Relaxed crystal structures

Sr2PbSi2 (Cmmm), relaxed in r2SCAN:
{"group": "Cmmm", "cell": {"a": 3.905, "b": 15.255, "c": 4.693}, "sites": [["Sr", "4i", 0, 0.131, 0], ["Pb", "2c", 0.5, 0, 0.5], ["Si", "4j", 0, 0.2948, 0.5]]}

Sr2MgGe2 (P4/mbm), relaxed in r2SCAN:
{"group": "P4/mbm", "cell": {"a": 7.576, "c": 4.812}, "sites": [["Sr", "4h", 0.1734, 0.6734, 0.5], ["Mg", "2a", 0, 0, 0], ["Ge", "4g", 0.3799, 0.8799, 0]]}

Sr2MgAl2 (Immm), relaxed in r2SCAN:
{"group": "Immm", "cell": {"a": 4.86, "b": 5.981, "c": 10.421}, "sites": [["Sr", "4j", 0.5, 0, 0.3036], ["Mg", "2a", 0, 0, 0], ["Al", "4h", 0, 0.2369, 0.5]]}

Sr2MgCd2 (Immm), relaxed in r2SCAN:
{"group": "Immm", "cell": {"a": 4.972, "b": 6.353, "c": 10.263}, "sites": [["Sr", "4j", 0.5, 0, 0.3019], ["Mg", "2a", 0, 0, 0], ["Cd", "4h", 0, 0.2379, 0.5]]}

Sr2MgCd2 (C2/m), relaxed in r2SCAN:
{"group": "C2/m", "cell": {"a": 10.162, "b": 6.373, "c": 6.145, "beta": 122.5}, "sites": [["Sr", "4i", 0.1263, 0, 0.3652], ["Mg", "2b", 0, 0.5, 0], ["Cd", "4e", 0.25, 0.25, 0]]}

Sr2MgCd2 (Immm), relaxed in PBEsol:
{"group": "Immm", "cell": {"a": 4.907, "b": 6.424, "c": 9.865}, "sites": [["Sr", "4j", 0.5, 0, 0.2992], ["Mg", "2a", 0, 0, 0], ["Cd", "4h", 0, 0.2316, 0.5]]}

Sr2Mg2Hg (Immm), relaxed in r2SCAN:
{"group": "Immm", "cell": {"a": 4.999, "b": 6.028, "c": 10.797}, "sites": [["Sr", "4j", 0.5, 0, 0.3097], ["Hg", "2a", 0, 0, 0], ["Mg", "4h", 0, 0.255, 0.5]]}

Sr2Mg2Au (Immm), relaxed in PBEsol:
{"group": "Immm", "cell": {"a": 4.735, "b": 5.949, "c": 10.594}, "sites": [["Sr", "4j", 0.5, 0, 0.308], ["Au", "2a", 0, 0, 0], ["Mg", "4h", 0, 0.2588, 0.5]]}

Sr2Mg2In (Immm), relaxed in PBEsol:
{"group": "Immm", "cell": {"a": 5.003, "b": 6.107, "c": 10.556}, "sites": [["Sr", "4j", 0.5, 0, 0.3054], ["In", "2a", 0, 0, 0], ["Mg", "4h", 0, 0.2453, 0.5]]}

Sr2Cd2Zn (Immm), relaxed in r2SCAN:
{"group": "Immm", "cell": {"a": 4.791, "b": 5.976, "c": 10.392}, "sites": [["Sr", "4j", 0.5, 0, 0.3094], ["Zn", "2a", 0, 0, 0], ["Cd", "4h", 0, 0.2538, 0.5]]}

Sr2Mg2Zn (Immm), relaxed in r2SCAN:
{"group": "Immm", "cell": {"a": 4.891, "b": 6.068, "c": 10.811}, "sites": [["Sr", "4j", 0.5, 0, 0.3088], ["Zn", "2a", 0, 0, 0], ["Mg", "4h", 0, 0.2588, 0.5]]}
